Relaxed surfaces of SrPd4Sn12 (Im-3)

Miller indices refer to the conventional cell with roughly a = 9.5 Å. A slab's termination, or an adsorbate's site, needn't be the most stable one. Unless it was free, the lattice is the bulk crystal's, which may come from another functional.

A (210) slab (20 Pd, 60 Sn and 5 Sr atoms), relaxed in r2SCAN+rVV10 with the first 36 atoms held:
85
Lattice="9.4356 0 0 0 21.0986 0 0 0 27.4661" pbc="T T F"
Sn 1.459 3.461 11.896
Sn 7.977 3.461 11.896
Sn 0 10.679 11.92
Sn 1.511 6.982 12.026
Sn 7.925 6.982 12.026
Pd 2.359 9.494 12.276
Pd 7.077 9.494 12.276
Pd 2.359 20.044 12.276
Pd 7.077 20.044 12.276
Sn 3.207 12.007 12.525
Sn 6.229 12.007 12.525
Sn 4.718 8.31 12.631
Sn 3.259 15.527 12.655
Sn 6.176 15.527 12.655
Sn 0 13.288 13.224
Sr 0 16.879 13.33
Sn 0 20.47 13.437
Sn 4.718 4.349 14.03
Sn 3.259 18.23 14.006
Sn 6.176 18.23 14.006
Sn 3.207 0.652 14.136
Sn 6.229 0.652 14.136
Pd 2.359 3.165 14.385
Pd 7.077 3.165 14.385
Pd 2.359 13.714 14.385
Pd 7.077 13.714 14.385
Sn 1.511 5.677 14.635
Sn 7.925 5.677 14.635
Sn 0 1.98 14.741
Sn 1.459 9.198 14.765
Sn 7.977 9.198 14.765
Sn 4.718 6.958 15.334
Sr 4.718 10.549 15.44
Sn 4.718 14.14 15.546
Sn 1.459 11.901 16.116
Sn 7.977 11.901 16.116
Sn 0 1.961 7.761
Sn 1.475 19.676 8.007
Sn 7.96 19.676 8.007
Pd 2.415 1.03 8.091
Pd 7.02 1.03 8.091
Sn 3.262 3.483 8.442
Sn 6.174 3.483 8.442
Sn 4.718 20.991 8.447
Sn 3.303 7.319 8.681
Sn 6.132 7.319 8.681
Sn 0 4.5 9.16
Sr 0 8.294 9.382
Sn 3.228 10.186 9.83
Sn 6.208 10.186 9.83
Sn 3.215 13.224 9.838
Sn 6.221 13.224 9.838
Sn 4.718 16.76 9.898
Pd 2.302 5.32 10.09
Pd 7.133 5.32 10.09
Pd 2.292 15.68 10.209
Pd 7.143 15.68 10.209
Sn 0 14.411 10.514
Sn 1.545 18.219 10.484
Sn 7.89 18.219 10.484
Sn 1.493 0.776 10.553
Sn 7.943 0.776 10.553
Sn 4.718 19.534 10.943
Sn 4.718 5.736 11.169
Sr 4.718 2.064 11.453
Sn 0 19.042 16.125
Sn 1.45 15.443 16.207
Sn 7.986 15.443 16.207
Pd 2.355 7.369 16.483
Pd 7.081 7.369 16.483
Pd 2.357 17.892 16.461
Pd 7.079 17.892 16.461
Sn 3.156 20.405 16.742
Sn 6.28 20.405 16.742
Sn 4.718 16.78 16.758
Sn 3.264 2.929 16.886
Sn 6.172 2.929 16.886
Sn 0 0.588 17.278
Sn 0 8.03 17.28
Sr 0 4.166 17.363
Sn 3.302 5.597 18.136
Sn 6.133 5.597 18.136
Pd 2.242 1.125 18.449
Pd 7.193 1.125 18.449
Sn 4.718 0.926 19.099
